Relaxed point defects in Hf5Ge4 (Pnma)

Each is one defect in a periodic cell, named by the atoms that it adds and removes. Nearby atoms may have rearranged, and its site needn't be the most stable one. Unless it was free, the lattice is the bulk crystal's, which may come from another functional.

One interstitial O atom (Ge32Hf40O), relaxed in r2SCAN with the lattice free:
73
Lattice="7.023 -0.0479 7.0946 -6.9646 -13.4154 0.0332 13.9629 26.8486 -14.2889" pbc="T T T"
Hf 10.561 18.931 -12.989
Hf 11.478 21.805 -11.895
Ge 9.234 16.797 -11.755
Ge 13.589 23.514 -11.542
Ge 9.114 12.893 -10.945
Hf 11.743 16.787 -10.726
Ge 11.863 19.589 -10.476
Hf 9.45 15.089 -9.496
Hf 13.854 21.423 -9.469
Hf 6.884 12.15 -9.439
Hf 10.406 12.151 -8.386
Hf 12.844 15.097 -8.352
Hf 12.961 18.463 -8.363
Ge 8.275 10.069 -8.172
Ge 10.804 16.819 -7.952
Ge 8.293 13.963 -7.408
Ge 15.357 19.586 -7.433
Hf 15.254 16.752 -7.159
Hf 5.728 10.054 -7.148
Ge 5.608 7.251 -6.881
Ge 12.654 12.847 -6.909
Ge 10.163 10.023 -6.351
Ge 12.69 16.786 -6.137
Hf 8.025 8.361 -5.95
Hf 10.579 14.687 -5.954
Hf 3.61 5.434 -5.851
Hf 8.128 11.739 -5.908
Hf 14.153 14.754 -4.906
Hf 7.129 5.395 -4.827
Hf 11.501 11.747 -4.777
Hf 4.512 8.364 -4.743
Ge 2.235 3.338 -4.595
Ge 6.609 10.076 -4.388
Ge 9.108 7.245 -3.819
Ge 2.144 -0.528 -3.728
Hf 4.759 3.356 -3.568
Hf 9.23 10.039 -3.568
Ge 11.994 14.012 -3.554
Ge 4.89 6.164 -3.325
Ge 7.369 3.309 -2.745
Ge 11.768 10.041 -2.551
Hf 9.481 5.032 -2.401
Hf -0.111 -1.273 -2.269
Hf 2.578 1.65 -2.269
Hf 6.871 8.001 -2.326
Hf 10.393 7.953 -1.297
Hf 5.804 1.581 -1.172
Hf 6.013 5.068 -1.2
Hf 3.441 -1.362 -1.142
Ge 1.281 -3.363 -1.035
O 3.831 0.657 -0.879
Ge 3.838 3.557 -0.792
Ge 1.084 0.592 -0.253
Ge 8.414 6.136 -0.256
Hf -1.26 -3.336 -0.012
Hf 8.252 3.312 0.002
Ge -1.4 -6.149 0.253
Ge 5.9 -0.666 0.292
Ge 3.158 -3.436 0.816
Ge 5.694 3.307 1.011
Hf 1.006 -5.071 1.185
Hf 1.096 -1.663 1.161
Hf 3.514 1.199 1.172
Hf 0.134 -8.039 2.3
Hf 4.527 -1.684 2.322
Hf 7.108 1.249 2.257
Ge 2.115 -6.166 3.302
Hf 2.24 -3.361 3.565
Ge 4.861 0.528 3.744
Ge 0.413 -10.123 4.384
Ge 4.775 -3.364 4.578
Hf 2.478 -8.362 4.707
Hf 3.398 -5.443 5.842

One interstitial H atom (Ge32HHf40), relaxed in r2SCAN with the lattice free:
73
Lattice="7.0237 -0.0176 7.0957 -7.0044 -13.4072 0.0143 14.0217 26.8228 -14.2327" pbc="T T T"
Hf 10.628 18.84 -12.951
Hf 11.531 21.769 -11.834
Ge 9.27 16.75 -11.701
Ge 13.644 23.471 -11.476
Ge 9.085 12.841 -10.826
Hf 11.802 16.754 -10.683
Ge 11.919 19.558 -10.418
Hf 9.513 15.065 -9.469
Hf 6.877 12.104 -9.382
Hf 13.909 21.391 -9.413
Hf 10.415 12.129 -8.335
Hf 12.974 15.066 -8.311
Hf 13.014 18.45 -8.29
Ge 8.281 10.043 -8.132
Ge 10.892 16.77 -7.903
Ge 8.389 13.953 -7.35
Ge 15.424 19.558 -7.363
Hf 5.732 10.058 -7.113
Hf 15.311 16.753 -7.095
Ge 12.672 12.853 -6.858
Ge 5.623 7.242 -6.844
Ge 10.159 10.029 -6.304
Ge 12.767 16.746 -6.076
Hf 8.029 8.353 -5.914
Hf 8.077 11.732 -5.913
Hf 10.628 14.669 -5.863
Hf 3.626 5.421 -5.831
Hf 7.138 5.409 -4.803
Hf 14.16 14.673 -4.823
Hf 4.532 8.348 -4.708
Hf 11.544 11.738 -4.747
Ge 2.259 3.339 -4.576
Ge 6.621 10.067 -4.359
Ge 2.132 -0.556 -3.761
Ge 9.127 7.243 -3.791
Hf 4.794 3.343 -3.559
Hf 9.244 10.046 -3.527
Ge 4.91 6.141 -3.294
Ge 11.92 13.943 -3.32
Ge 7.408 3.333 -2.743
Ge 11.773 10.053 -2.511
Hf 9.522 5.029 -2.375
Hf -0.116 -1.282 -2.279
Hf 2.506 1.651 -2.342
Hf 6.894 7.987 -2.293
Hf 10.422 7.951 -1.266
Hf 3.42 -1.262 -1.184
Hf 5.974 1.647 -1.171
Hf 6.01 5.039 -1.169
Ge 1.268 -3.351 -1.017
Ge 3.883 3.36 -0.788
Ge 1.29 0.574 -0.258
Ge 8.424 6.136 -0.247
Hf -1.272 -3.352 -0.003
Hf 8.301 3.329 0.022
Ge 5.762 -0.577 0.247
Ge -1.405 -6.162 0.264
Ge 3.139 -3.444 0.813
H 3.204 -0.759 0.917
Ge 5.757 3.333 1.041
Hf 1.005 -5.073 1.194
Hf 1.077 -1.657 1.191
Hf 3.599 1.236 1.216
Hf 0.13 -8.006 2.315
Hf 4.481 -1.665 2.327
Hf 7.145 1.261 2.292
Ge 2.118 -6.175 3.318
Hf 2.233 -3.366 3.574
Ge 4.896 0.529 3.767
Ge 0.397 -10.077 4.371
Ge 4.764 -3.353 4.594
Hf 2.503 -8.377 4.742
Hf 3.4 -5.441 5.855

One interstitial N atom (Ge32Hf40N), relaxed in r2SCAN with the lattice free:
73
Lattice="7.0234 -0.0473 7.0972 -6.97 -13.4281 0.0371 13.9715 26.879 -14.2998" pbc="T T T"
Hf 10.564 18.957 -12.999
Hf 11.485 21.827 -11.904
Ge 9.235 16.825 -11.762
Ge 13.592 23.534 -11.547
Ge 9.118 12.902 -10.949
Hf 11.752 16.811 -10.732
Ge 11.87 19.611 -10.485
Hf 9.461 15.101 -9.509
Hf 13.867 21.445 -9.475
Hf 6.893 12.154 -9.438
Hf 10.412 12.166 -8.387
Hf 12.856 15.121 -8.354
Hf 12.965 18.489 -8.372
Ge 8.279 10.078 -8.173
Ge 10.809 16.839 -7.964
Ge 8.304 13.977 -7.419
Ge 15.359 19.614 -7.439
Hf 15.253 16.782 -7.163
Hf 5.733 10.073 -7.148
Ge 5.614 7.262 -6.884
Ge 12.655 12.867 -6.908
Ge 10.167 10.038 -6.351
Ge 12.694 16.811 -6.143
Hf 10.582 14.712 -5.958
Hf 3.612 5.445 -5.856
Hf 8.028 8.373 -5.95
Hf 8.133 11.753 -5.913
Hf 14.164 14.774 -4.919
Hf 7.127 5.41 -4.828
Hf 11.501 11.761 -4.771
Hf 4.517 8.375 -4.749
Ge 2.235 3.346 -4.595
Ge 6.613 10.089 -4.39
Ge 9.111 7.256 -3.82
Ge 2.137 -0.52 -3.731
Hf 4.761 3.366 -3.573
Hf 9.231 10.051 -3.573
Ge 11.991 14.035 -3.574
Ge 4.884 6.177 -3.327
Ge 7.371 3.314 -2.749
Ge 11.772 10.05 -2.55
Hf 9.479 5.042 -2.401
Hf -0.105 -1.277 -2.262
Hf 6.87 8.005 -2.33
Hf 2.596 1.646 -2.247
Hf 10.399 7.963 -1.295
Hf 5.785 1.574 -1.178
Hf 6.014 5.073 -1.21
Hf 3.438 -1.331 -1.137
Ge 1.276 -3.374 -1.036
N 3.827 0.653 -0.873
Ge 3.835 3.58 -0.792
Ge 1.081 0.57 -0.254
Ge 8.413 6.143 -0.255
Hf -1.262 -3.342 -0.009
Hf 8.254 3.315 -0.004
Ge -1.397 -6.158 0.254
Ge 5.89 -0.657 0.3
Ge 3.154 -3.434 0.821
Ge 5.694 3.316 1.004
Hf 3.542 1.206 1.127
Hf 1.007 -5.072 1.185
Hf 1.08 -1.676 1.173
Hf 7.088 1.25 2.236
Hf 0.134 -8.051 2.302
Hf 4.529 -1.686 2.331
Ge 2.117 -6.171 3.302
Hf 2.236 -3.367 3.572
Ge 4.876 0.517 3.762
Ge 0.409 -10.131 4.388
Ge 4.774 -3.367 4.582
Hf 2.468 -8.366 4.712
Hf 3.4 -5.448 5.846

One interstitial B atom (BGe32Hf40), relaxed in r2SCAN with the lattice free:
73
Lattice="-7.0357 -0.0627 7.0812 -6.8963 13.3916 0.0185 -13.8334 26.7429 -14.1661" pbc="T T T"
Hf -17.111 32.161 -12.942
Ge -21.195 36.754 -11.455
Ge -18.678 33.98 -10.868
Hf -15.925 30.088 -10.63
Ge -15.824 27.299 -10.388
Ge -23.084 36.708 -9.633
Hf -18.246 28.369 -9.452
Hf -14.039 25.382 -9.416
Hf -18.236 31.795 -9.424
Hf -20.917 34.703 -9.38
Hf -17.623 25.318 -8.381
Hf -21.822 31.746 -8.279
Hf -14.677 28.367 -8.2
Ge -12.649 23.394 -8.103
Ge -16.814 30.088 -7.883
Ge -12.498 19.486 -7.331
Ge -19.303 27.285 -7.262
Hf -15.221 23.309 -7.138
Hf -19.448 30.067 -7.063
Ge -15.446 26.051 -7.031
Ge -22.152 33.934 -6.847
Ge -17.846 23.292 -6.324
Ge -22.006 30.061 -6.071
Hf -19.948 25.043 -5.955
Hf -6.155 11.841 -5.908
Hf -12.845 21.704 -5.915
Hf -10.219 18.796 -5.848
Hf -16.977 28.076 -5.812
B -8.003 13.208 -5.052
Hf -13.732 18.737 -4.804
Hf -20.639 28.024 -4.782
Hf -16.404 21.62 -4.745
Hf -16.478 24.989 -4.713
Ge -11.574 16.717 -4.584
Ge -14.299 23.334 -4.381
Ge -11.73 20.613 -3.785
Ge -18.825 26.128 -3.773
Hf -9.013 16.77 -3.545
Hf -18.724 23.319 -3.547
Ge -8.911 13.96 -3.325
Ge -15.972 19.439 -3.319
Ge -13.45 16.658 -2.738
Ge -16.158 23.32 -2.531
Hf -7.121 12.037 -2.439
Hf -11.322 14.964 -2.425
Hf -11.343 18.396 -2.364
Hf -13.981 21.3 -2.303
Hf -10.61 11.993 -1.31
Hf -7.762 15.019 -1.166
Hf -14.853 18.371 -1.189
Hf -17.538 21.288 -1.248
Ge -5.758 10.011 -1.06
Ge -9.915 16.689 -0.819
Ge -5.548 6.108 -0.252
Ge -12.374 13.921 -0.214
Hf -8.287 10.008 -0.048
Hf -12.523 16.703 0.015
Ge -8.387 12.801 0.175
Ge -15.272 20.59 0.218
Ge -10.933 10.048 0.799
Ge -15.081 16.721 1.021
Hf -5.97 8.311 1.158
Hf -10.179 14.7 1.275
Hf -6.817 5.38 2.294
Hf -9.497 8.318 2.309
Hf -9.443 11.731 2.371
Hf -13.574 14.851 2.37
Ge -4.614 3.395 2.514
Ge -11.824 12.798 3.295
Hf -11.812 9.997 3.515
Ge -9.085 6.113 3.752
Ge -6.52 3.354 4.386
Hf -10.601 7.895 5.82

One interstitial C atom (CGe32Hf40), relaxed in r2SCAN with the lattice free:
73
Lattice="-6.9957 0.0108 7.1347 -6.9887 13.4117 0.0274 -14.0036 26.7811 -14.2406" pbc="T T T"
Hf -17.439 32.336 -13.028
Ge -21.347 36.774 -11.483
Ge -18.941 34.068 -10.802
Hf -16.228 30.126 -10.689
Ge -16.119 27.319 -10.421
Ge -23.238 36.848 -9.623
Hf -18.529 28.441 -9.491
Hf -18.498 31.832 -9.461
Hf -14.126 25.491 -9.424
Hf -21.156 34.791 -9.371
Hf -17.611 25.504 -8.374
Hf -15.022 28.426 -8.28
Hf -22.073 31.834 -8.287
Ge -12.76 23.459 -8.122
Ge -17.133 30.108 -7.893
Ge -12.658 19.528 -7.366
Ge -19.613 27.33 -7.353
Hf -15.336 23.38 -7.109
Hf -19.735 30.138 -7.083
Ge -15.387 26.232 -6.837
Ge -22.3 34.027 -6.816
C -24.271 34.979 -6.521
Ge -17.847 23.581 -6.184
Ge -22.283 30.139 -6.068
Hf -10.39 18.812 -5.882
Hf -12.981 21.762 -5.936
Hf -19.995 25.123 -5.91
Hf -17.384 28.041 -5.823
Hf -13.882 18.774 -4.831
Hf -20.892 28.071 -4.799
Ge -11.75 16.719 -4.61
Hf -16.488 21.764 -4.566
Hf -16.422 25.168 -4.647
Ge -14.36 23.436 -4.316
Ge -11.922 20.599 -3.859
Ge -18.896 26.253 -3.774
Hf -9.216 16.734 -3.568
Hf -18.77 23.457 -3.48
Ge -9.1 13.96 -3.279
Ge -16.092 19.494 -3.32
Ge -13.632 16.723 -2.753
Hf -11.525 15.038 -2.366
Hf -11.51 18.407 -2.392
Ge -16.243 23.482 -2.417
Hf -7.093 12.13 -2.277
Hf -14.057 21.363 -2.237
Hf -10.621 12.145 -1.227
Hf -8.012 15.063 -1.153
Hf -15.05 18.409 -1.168
Hf -17.599 21.363 -1.176
Ge -5.728 10.064 -1.035
Ge -10.135 16.744 -0.777
Ge -5.699 6.097 -0.319
Ge -12.621 13.936 -0.227
Hf -8.245 10.026 0.019
Hf -12.727 16.734 0.039
Ge -8.38 12.856 0.271
Ge -15.3 20.64 0.286
Ge -10.874 10.064 0.819
Hf -5.763 8.315 1.146
Ge -15.261 16.736 1.058
Hf -12.994 11.742 1.221
Hf -10.397 14.667 1.297
Hf -6.86 5.419 2.277
Hf -13.876 14.687 2.338
Hf -9.485 8.347 2.357
Hf -9.449 11.737 2.4
Ge -4.735 3.382 2.509
Ge -11.865 12.86 3.334
Hf -11.763 10.039 3.585
Ge -9.094 6.123 3.768
Ge -6.62 3.366 4.374
Hf -10.579 7.865 5.636
